Relaxed surfaces of AgMg3Al4H20P8O40 (P1)

Miller indices refer to the conventional cell with roughly a = 9.2 Å, b = 10.1 Å, c = 9.2 Å, alpha = 98.5°, beta = 65.4°, gamma = 81.5°. A slab's termination, or an adsorbate's site, needn't be the most stable one. Unless it was free, the lattice is the bulk crystal's, which may come from another functional.

A (100) slab (2 Ag, 8 Al, 40 H, 6 Mg, 80 O and 16 P atoms, net moment 1.8 μB), relaxed in r2SCAN with the first 70 atoms held:
152
Lattice="9.329 0 0 -1.5786 10.0423 0 0 0 30.5231" pbc="T T F"
O 5.797 1.548 11.839
H 7.582 4.467 11.769
O 1.287 9.959 11.787
H 4.969 1.726 12.339
P 5.67 5.33 12.293
O 2.272 7.211 12.345
H 1.97 8.132 12.299
O -0.281 4.766 12.393
H 6.494 1.406 12.495
O 4.388 4.577 12.594
H -0.878 7.846 12.684
O 4.776 8.684 12.949
P 2.631 0.672 13.122
O 1.142 1.037 13.19
O 3.53 1.87 13.215
H 2.428 7.026 13.282
O 6.403 5.833 13.497
O -0.974 8.061 13.647
O 7.671 0.561 13.789
P 0.237 4.366 13.777
O 1.719 4.211 13.854
H -0.124 8.418 13.939
Al -0.189 1.39 14.24
O 8.774 3.096 14.187
Mg 3.602 3.653 14.225
P 5.256 9.372 14.229
O 1.315 9.66 14.232
H 6.419 3.45 14.748
O -0.225 5.491 14.809
H 5.743 2.059 14.903
O 5.57 3.012 14.893
Mg 7.349 6.86 14.938
O 4.017 9.974 14.942
O 5.984 8.427 15.145
O 2.629 7.49 15.378
Al 2.505 9.228 15.444
O 3.918 5.361 15.521
H 0.465 5.564 15.557
H 4.857 5.518 15.83
O 0.148 0.912 15.897
O 3.052 2.61 15.908
O -0.759 8.017 16.345
H -0.91 8.974 16.308
H 2.22 2.758 16.412
O 6.429 5.865 16.424
P 2.917 6.311 16.357
H 3.752 2.476 16.563
O 1.62 5.556 16.595
H 5.768 8.749 16.751
O 2.071 9.747 17.038
P -0.118 1.69 17.214
O 7.723 2.072 17.243
H -0.482 7.816 17.249
O 0.801 2.869 17.32
O 3.622 6.692 17.61
O 5.611 9.161 17.644
P 6.917 5.41 17.786
O 4.9 1.69 17.864
O 8.391 5.172 17.882
H 6.474 9.47 17.979
O 6.072 4.177 18.215
P 4.058 0.461 18.31
O 0.088 0.634 18.336
Al 6.406 2.475 18.305
Mg 0.914 4.67 18.311
H 3.664 4.619 18.698
O 6.57 6.544 18.85
O 2.776 1.055 18.944
H 3.091 3.179 18.928
O 2.871 4.121 18.946
O 7.769 0.879 6.829
O 7.587 5.213 6.939
H 7.14 0.192 7.098
H 8.64 0.537 7.058
H 7.414 2.144 7.641
H 4.723 5.74 7.666
O 4.063 8.848 7.719
O 0.22 3.705 7.768
H 4.452 7.93 7.829
P 8.173 4.216 7.979
O 5.213 6.473 8.047
H 1.584 3.914 8.124
O 7.181 2.988 8.171
Al 6.923 6.268 8.252
O 2.563 4.105 8.423
O 7.503 7.832 8.73
H 2.276 5.939 8.809
O 2.157 9.846 9.03
P 3.67 9.57 9.06
O 6.068 0.758 9.199
O 1.885 6.719 9.247
O 7.881 5.068 9.263
O 4.538 3.268 9.72
P 3.061 3.406 9.726
H 2.633 7.198 9.657
O -0.637 9.746 9.717
O 2.274 2.096 9.914
Al 2.501 0.369 10.111
Mg 6.321 2.525 10.127
P 7.891 8.482 10.073
O 3.877 8.519 10.186
H -0.211 2.217 10.384
H 8.311 0.934 10.66
O 8.267 1.905 10.714
O 6.597 8.987 10.769
O 2.598 4.368 10.888
Ag 0.783 5.846 10.923
O -0.696 7.549 11.004
O 5.389 6.439 11.257
Al 5.138 8.158 11.34
O 6.622 4.275 11.549
H 3.328 4.507 11.621
Ag 4.697 7.907 19.213
O 3.182 9.641 19.314
O -0.068 8.594 19.436
Al 1.309 0.3 19.57
H 7.262 6.615 19.567
O 1.271 6.494 19.694
O 6.597 2.142 20.041
O 0.413 3.691 20.056
H 2.199 6.57 20.061
O 5.012 4.071 20.55
P 0.284 7.494 20.463
H -0.412 3.75 20.576
H 1.122 3.441 20.669
H 5.07 0.067 20.797
O -0.99 6.722 20.778
O 3.745 6.817 20.783
O 6.095 8.956 20.781
P 6.193 3.216 21.072
O 1.041 0.832 21.18
H 5.503 9.594 21.219
O 7.409 4.022 21.441
H 6.161 8.227 21.431
O 2.593 2.682 21.689
O 0.972 8.009 21.683
O 5.254 0.074 21.777
Al 3.958 3.676 21.937
H 5.31 1.015 22.062
Mg 7.492 5.77 22.241
O 5.457 2.636 22.337
P 4.193 6.626 22.278
P 1.71 1.555 22.399
O 5.737 6.645 22.368
O 3.687 5.202 22.706
Mg 2.233 9.071 22.685
O 2.65 0.582 23.095
O 0.687 2.259 23.232
O 3.521 7.649 23.165
H -0.088 3.996 23.305
O -0.331 4.954 23.39
H 0.445 5.38 23.765

A (001) slab (2 Ag, 8 Al, 40 H, 6 Mg, 80 O and 16 P atoms, net moment 2 μB), relaxed in r2SCAN with the first 70 atoms held:
152
Lattice="9.3085 0 0 -1.6023 10.0385 0 0 0 30.5274" pbc="T T F"
H 3.635 6.118 11.54
O 3.506 1.508 11.824
O 7.24 5.937 11.809
O 6.368 3.029 11.878
H 8.198 6.153 12.05
O 2.546 8.563 12.249
H 2.412 9.523 12.265
H 5.556 3.336 12.367
P 6.195 6.959 12.443
H 7.095 2.972 12.526
O 0.382 6.467 12.476
O 4.897 6.22 12.699
H -0.241 9.31 12.709
O 6.906 0.244 12.938
H 2.874 8.311 13.122
P 3.266 2.266 13.155
O 1.784 2.643 13.222
O 4.164 3.47 13.246
O -0.372 9.598 13.641
O 8.255 2.164 13.729
O 6.847 7.533 13.662
P 0.827 5.986 13.844
H 0.465 9.983 13.934
O 2.307 5.834 14.008
P 7.422 0.943 14.207
Al 0.411 2.99 14.217
O 0.038 4.692 14.196
O 3.509 1.205 14.261
Mg 4.203 5.258 14.324
H 7.079 4.996 14.717
O 6.201 1.567 14.934
H 6.334 3.652 14.931
O 6.214 4.614 14.914
O 0.299 7.06 14.915
Mg 7.89 8.493 15.024
O 8.168 0.027 15.129
O 3.293 9.102 15.399
Al 4.711 0.798 15.461
H 0.977 7.174 15.645
O 4.519 6.955 15.736
O 0.708 2.447 15.872
O 3.763 4.145 15.963
H 5.484 7.143 16.011
O -0.16 9.55 16.379
H 1.306 0.467 16.45
H 2.909 4.238 16.458
P 3.554 7.998 16.458
H 4.458 4.032 16.626
O 6.879 7.556 16.551
O 2.209 7.302 16.69
H 7.942 0.325 16.775
O 4.269 1.291 17.061
P 0.556 3.218 17.206
O 8.405 3.678 17.323
O 1.536 4.353 17.256
H 0.067 9.213 17.257
O 7.816 0.583 17.716
O 4.209 8.491 17.703
O 5.602 3.199 17.928
P 7.387 7.086 17.903
H 8.657 0.962 18.013
O -0.438 7.052 18.003
O 0.797 2.16 18.32
O 6.672 5.747 18.261
P 4.754 1.967 18.351
Al 7.071 4.052 18.361
Ag 1.659 6.295 18.442
H 4.642 5.855 18.977
O 6.859 8.11 19.034
O 3.51 2.561 19.062
H 8.727 2.26 6.357
O 7.805 2.522 6.438
O -1.05 6.863 6.888
H 7.685 3.679 7.069
H 7.402 1.987 7.192
O 0.604 4.935 7.554
O 7.493 4.561 7.707
P -0.717 5.656 7.793
H 1.571 5.252 7.919
O 3.956 9.563 7.94
H 4.691 8.875 8.025
Al 7.542 7.745 8.318
O 5.82 7.763 8.308
O 2.755 5.615 8.414
O 6.746 1.712 8.577
H 5.395 6.945 8.605
H 2.269 7.17 8.686
H 2.276 8.72 8.742
O -1.167 9.3 8.767
P 5.709 0.709 8.967
O 4.29 1.299 9.045
O 1.817 7.945 9.102
O -0.892 6.351 9.182
P 3.451 5.058 9.642
O 4.95 5.161 9.569
O 1.594 1.202 9.762
H 0.239 3.454 9.79
Ag 6.79 4.061 9.946
O 2.93 3.649 9.972
P -0.797 9.97 10.102
Al 3.128 1.931 10.153
O 5.997 0.074 10.334
O -0.46 3.28 10.434
H 8.801 2.306 10.487
O 8.821 0.437 10.793
O 2.93 6.007 10.843
Mg 1.305 7.506 11.03
O -0.034 9.016 11
O 5.953 8.016 11.344
Al 5.722 9.722 11.356
Mg 5.211 9.53 19.126
O 5.485 1.02 19.247
H 3.921 4.45 19.252
O 2.133 0.044 19.482
Al 1.975 1.795 19.594
O 4.093 5.351 19.612
H 7.608 8.268 19.678
O 1.92 8.028 19.903
O 7.434 3.561 19.96
O 1.112 5.024 20.042
H 2.909 8.248 20.206
P 0.821 8.991 20.548
O 8.126 0.432 20.583
H 0.275 5.219 20.587
O 4.293 8.516 20.608
H 1.815 4.836 20.694
H 5.63 1.496 20.846
O -0.453 8.193 20.786
H 8.101 1.325 20.969
O 1.592 2.274 21.208
H 6.635 9.866 21.338
P 7.402 4.117 21.41
O 8.343 5.334 21.449
Al 4.382 5.222 21.519
O 3.147 4.074 21.719
O 6.005 4.764 21.651
O 5.497 1.717 21.79
O 1.405 9.554 21.801
H 6.34 2.142 22.126
Mg 7.912 7.121 22.129
P 4.668 8.154 22.078
O 6.205 8.068 22.194
O 7.66 2.991 22.347
O 4.073 6.72 22.286
P 2.234 2.996 22.447
Mg 4.318 0.523 22.775
O 4.038 9.109 23.064
O 3.084 2.024 23.235
O 1.217 3.75 23.25
H 0.221 5.597 23.487
O -0.149 6.494 23.636
H 0.376 6.906 24.325

A (110) slab (2 Ag, 8 Al, 40 H, 6 Mg, 80 O and 16 P atoms), relaxed in r2SCAN with the first 68 atoms held:
152
Lattice="9.329 0 0 3.8317 11.399 0 0 0 29.2497" pbc="T T F"
H 10.267 6.657 11.446
O 4.436 9.996 11.749
O 10.186 10.93 11.71
O 2.865 1.253 11.815
Mg 3.43 8.233 11.787
H 8.502 2.806 11.925
O 7.03 6.136 12.005
O 2.153 4.013 12.145
O 2.51 6.473 12.108
H 5.286 10.035 12.209
P 8.327 6.832 12.381
O 8.04 8.356 12.545
O 8.282 3.449 12.614
Mg 6.324 4.287 12.565
O 4.472 4.945 12.626
P 2.998 5.179 12.73
H 9.074 3.974 12.798
O 5.797 2.352 13.022
O 11.394 9.176 13.056
P 10.666 10.492 13.095
P 2.631 0.822 13.287
O 6.725 10.689 13.304
H 6.494 1.783 13.377
H 4.969 2.118 13.498
O 9.032 6.199 13.528
O 1.142 1.027 13.596
O 4.651 8.029 13.597
O 7.671 0.266 13.672
Al 7.916 9.519 13.839
O 9.427 10.399 14.024
H 4.928 7.241 14.082
O 3.53 1.589 14.211
O 2.652 5.206 14.285
H 4.5 8.723 14.258
H 11.178 8.248 14.404
Al 9.14 0.52 14.581
O 6.63 4.535 14.77
H 3.315 4.688 14.845
H 7.582 4.436 15.067
O 11.021 7.894 15.323
O 7.481 8.737 15.321
O 3.98 10.397 15.393
H 5.743 0.51 15.522
Ag 10.13 5.977 15.505
O 4.388 3.921 15.721
O 9.048 4.197 15.716
O 8.774 1.747 15.768
H 11.884 7.869 15.777
P 5.67 4.661 16.051
O 5.356 6.183 16.132
O 5.57 1.181 16.2
Mg 3.602 2.107 16.194
O 1.719 2.762 16.335
H 6.419 1.59 16.413
P 9.566 2.925 16.394
O 3.052 0.173 16.618
P 7.89 8.352 16.75
O 8.6 7.033 16.823
O 3.919 8.454 16.892
P 3.714 9.994 16.868
H 7.584 11.008 16.979
H 6.051 11.313 17.075
O 11.554 10.24 17.162
O 6.403 4.148 17.251
O 8.732 9.528 17.321
O 2.272 5.934 17.436
Al 5.15 7.33 17.428
O 6.607 8.31 17.618
O 8.327 10.227 7.077
H 8.906 10.981 7.231
H 8.694 1.257 7.532
H 8.791 9.492 7.537
O 12.049 8.815 7.582
H 3.669 8.72 7.856
O 9.065 1.937 8.106
O 5.652 3.44 8.171
H 8.567 3.98 8.159
Ag 6.435 10.522 8.281
O 8.194 4.839 8.385
H 2.264 5.258 8.533
O 9.772 8.299 8.464
O 5.206 8.502 8.478
O 4.96 5.961 8.711
P 11.095 8.979 8.817
Al 6.486 4.946 8.866
O 10.831 10.51 8.949
O 11.034 5.753 9.141
Mg 9.092 6.547 9.072
O 7.071 6.833 9.238
P 5.576 7.28 9.235
O 0.879 0.053 9.402
P 9.498 1.36 9.539
H 2.296 6.412 9.55
P 5.253 2.935 9.563
O 5.557 1.458 9.752
O 3.765 3.135 9.869
O 11.757 8.402 10.049
O 0.99 2.521 10.102
Al 6.743 0.274 10.212
O 7.803 10.373 10.301
O 8.226 1.237 10.398
O 6.138 3.913 10.426
O 5.193 7.447 10.775
H 7.915 9.608 10.882
H 4.571 10.462 10.897
H 7.525 11.098 10.881
Al 2.482 2.757 10.991
O 9.325 6.731 11.106
H 5.862 6.941 11.355
H 2.612 5.03 17.358
O 4.628 10.739 17.794
O 9.128 2.942 17.902
H 10.826 5.823 18.047
H 8.867 6.219 18.195
Al 10.205 9.872 18.21
O 3.968 2.378 18.302
H 9.925 2.573 18.508
H 4.914 2.324 18.631
O 9.265 5.515 18.766
Mg 7.572 3.977 18.928
O 4.699 6.55 18.974
O 10.624 8.439 19.097
O 1.639 1.957 19.216
O 9.984 11.231 19.241
O 6.48 2.299 19.325
P 2.993 2.597 19.588
O 2.808 4.143 19.601
Mg 0.918 0.047 19.661
H 9.157 5.821 19.676
O 8.425 0.786 19.906
P 6.921 0.981 19.933
O 6.898 5.586 19.895
Al 3.415 5.69 20.063
O 6.698 10.937 20.08
P 5.787 6.493 20.32
H 6.954 10.081 20.447
H 3.386 0.264 20.502
O 11.459 6.706 20.582
P 10.655 8.012 20.576
O 8.676 3.547 20.707
O 6.099 7.89 20.701
O 3.617 2.004 20.785
H 8.864 2.595 20.751
O 4.314 9.82 20.76
H 4.932 9.047 20.853
O 9.241 7.782 21.128
O 4.744 5.759 21.208
H 3.468 9.605 21.193
O 6.451 0.973 21.445
H 8.17 3.759 21.499
O 11.17 9.083 21.51
H 6.609 0.115 21.863

A (010) slab (2 Ag, 8 Al, 40 H, 6 Mg, 80 O and 16 P atoms, net moment 2 μB), relaxed in r2SCAN with the first 85 atoms held:
152
Lattice="9.3085 0 0 3.9274 8.4621 0 0 0 34.2749" pbc="T T F"
O 4.148 4.216 11.744
O 10.751 8.461 11.81
O 7.54 3.195 12.046
O 4.895 7.401 12.002
H 4.477 4.999 12.205
H 7.051 0.767 12.354
Mg 2.877 2.635 12.532
Mg 9.492 6.887 12.499
O 8.449 5.33 13.092
O 1.884 1.02 13.164
P 7.798 4.006 13.347
P 5.156 8.153 13.334
O 1.984 3.917 13.832
O 8.482 8.134 13.785
O 4.534 2.215 13.863
H 5.237 2.924 13.938
O 11.21 6.427 13.861
H 11.887 7.162 13.931
H 9.8 3.427 14.031
O 6.499 4.072 14.126
H 7.086 7.509 14.051
O 3.812 8.206 14.065
O 8.843 3.139 14.18
O 6.122 7.196 14.166
P 5.062 0.866 14.575
O 6.546 0.955 14.633
P 2.429 5.124 14.636
O 3.909 5.245 14.824
Ag 8.643 1.192 15.474
Mg 5.805 5.408 15.46
H 8.681 5.724 15.811
O 4.347 0.881 15.961
H 2.317 1.602 16.033
O 10.949 5.144 15.977
O 7.816 5.82 16.23
O 1.468 1.823 16.445
H 7.158 3.037 16.838
O 5.766 3.921 16.926
O 5.365 6.721 16.945
O 7.97 2.487 17.015
H 4.511 7.223 16.976
O 12.446 8.025 17.063
H 8.697 3.1 17.231
H 7.936 5.598 17.167
H 6.061 7.335 17.218
H 1.509 1.472 17.349
Al 4.745 0.559 17.628
Al 11.322 4.744 17.632
O 3.386 3.694 17.722
O 10.007 7.923 17.733
P 4.868 3.535 18.07
P 11.467 7.696 18.15
O 9.858 4.066 18.311
O 7.204 8.391 18.347
O 5.109 2.058 18.475
O 11.619 6.212 18.567
O 1.184 0.869 19.246
O 7.803 5.086 19.187
O 5.111 4.344 19.371
O 7.78 0.051 19.451
P 2.429 0.033 19.645
P 9.024 4.226 19.613
O 8.508 2.825 19.975
O 5.871 7.078 19.982
Al 8.979 1.155 20.102
Al 6.313 5.406 20.063
H 5.616 1.985 20.545
H 3.67 3.715 20.512
H 10.259 7.919 20.536
H 12.217 6.283 20.628
O 9.77 4.893 20.728
O 3.159 0.685 20.782
O 2.833 3.336 20.813
H 9.544 6.562 20.847
O 9.419 7.538 20.829
H 2.963 2.362 20.861
O 5.751 1.732 21.471
O 3.044 5.977 21.537
O 6.497 4.917 21.728
O 9.143 0.711 21.773
H 6.079 2.515 21.931
H 3.272 6.745 22.08
Mg 11.094 4.403 22.226
Mg 4.479 0.151 22.258
O 10.051 2.846 22.819
O 4.467 5.959 7.432
O 7.17 1.75 7.453
O 4.691 1.481 8.125
O 11.296 5.709 8.113
P 6.213 1.376 8.477
P 3.509 5.597 8.459
O 8.42 6.399 8.719
O 1.796 2.165 8.752
Al 3.496 2.429 8.93
Al 10.115 6.678 8.918
O 3.72 4.151 9.083
O 10.356 8.391 9.093
O 8.944 3.282 9.529
O 6.247 7.507 9.478
O 6.283 2.285 9.815
O 3.586 6.512 9.793
P 10.117 2.375 9.922
P 7.429 6.617 9.886
O 9.576 0.972 10.277
Al 7.408 3.539 10.332
O 6.9 5.218 10.269
Al 4.719 7.763 10.291
O 3.95 1.652 10.727
H 4.931 1.884 10.692
O 10.568 5.901 10.723
H 11.554 6.118 10.678
H 3.95 0.647 10.783
H 4.106 4.431 10.793
H 10.55 4.902 10.787
H 6.824 0.27 10.876
O 8.157 7.346 11.017
O 1.537 3.073 11.069
O 7.373 7.056 22.818
P 6.754 5.705 23.049
P 9.44 1.484 23.089
O 3.533 1.518 23.485
O 10.091 5.657 23.502
H 2.535 1.228 23.641
H 9.134 5.327 23.635
O 3.44 4.011 23.691
H 6.81 0.362 23.78
O 1.234 0.701 23.848
H 4.058 4.792 23.769
O 5.388 5.881 23.779
O 9.987 8.176 23.775
O 8.154 1.566 23.905
O 7.698 4.836 23.888
O 5.588 2.759 24.102
P 4.113 2.705 24.363
P 10.456 6.822 24.567
O 11.924 6.875 24.735
Mg 7.4 3.144 24.817
H 9.957 3.397 25.031
Ag 5.592 7.519 25.112
O 9.314 3.548 25.741
O 9.53 6.578 25.729
O 3.675 2.562 25.787
H 9.439 4.491 25.961
H 8.034 6.507 26.058
H 2.697 1.362 26.275
O 7.085 6.431 26.451
O 2.03 0.677 26.606
H 5.549 3.45 26.608
O 6.495 3.67 26.606
H 1.213 1.185 26.69
H 6.573 4.636 26.723
H 7.102 7.015 27.22
